Relaxed crystal structures

Sr2YTaO6 (I4/m), relaxed in r2SCAN:
{"group": "I4/m", "cell": {"a": 5.795, "c": 8.411}, "sites": [["Sr", "4d", 0, 0.5, 0.25], ["Y", "2a", 0, 0, 0], ["Ta", "2b", 0, 0, 0.5], ["O", "4e", 0, 0, 0.2633], ["O", "8h", 0.2029, 0.3278, 0]]}

Sr2YSbO6 (P21/c), relaxed in r2SCAN:
{"group": "P2_1/c", "cell": {"a": 5.814, "b": 5.865, "c": 10.07, "beta": 125.03}, "sites": [["Sr", "4e", 0.2583, 0.0328, 0.7505], ["Y", "2a", 0, 0, 0], ["Sb", "2d", 0.5, 0, 0.5], ["O", "4e", 0.1893, 0.0201, 0.2651], ["O", "4e", 0.2683, 0.7008, 0.039], ["O", "4e", 0.3438, 0.228, 0.0414]]}
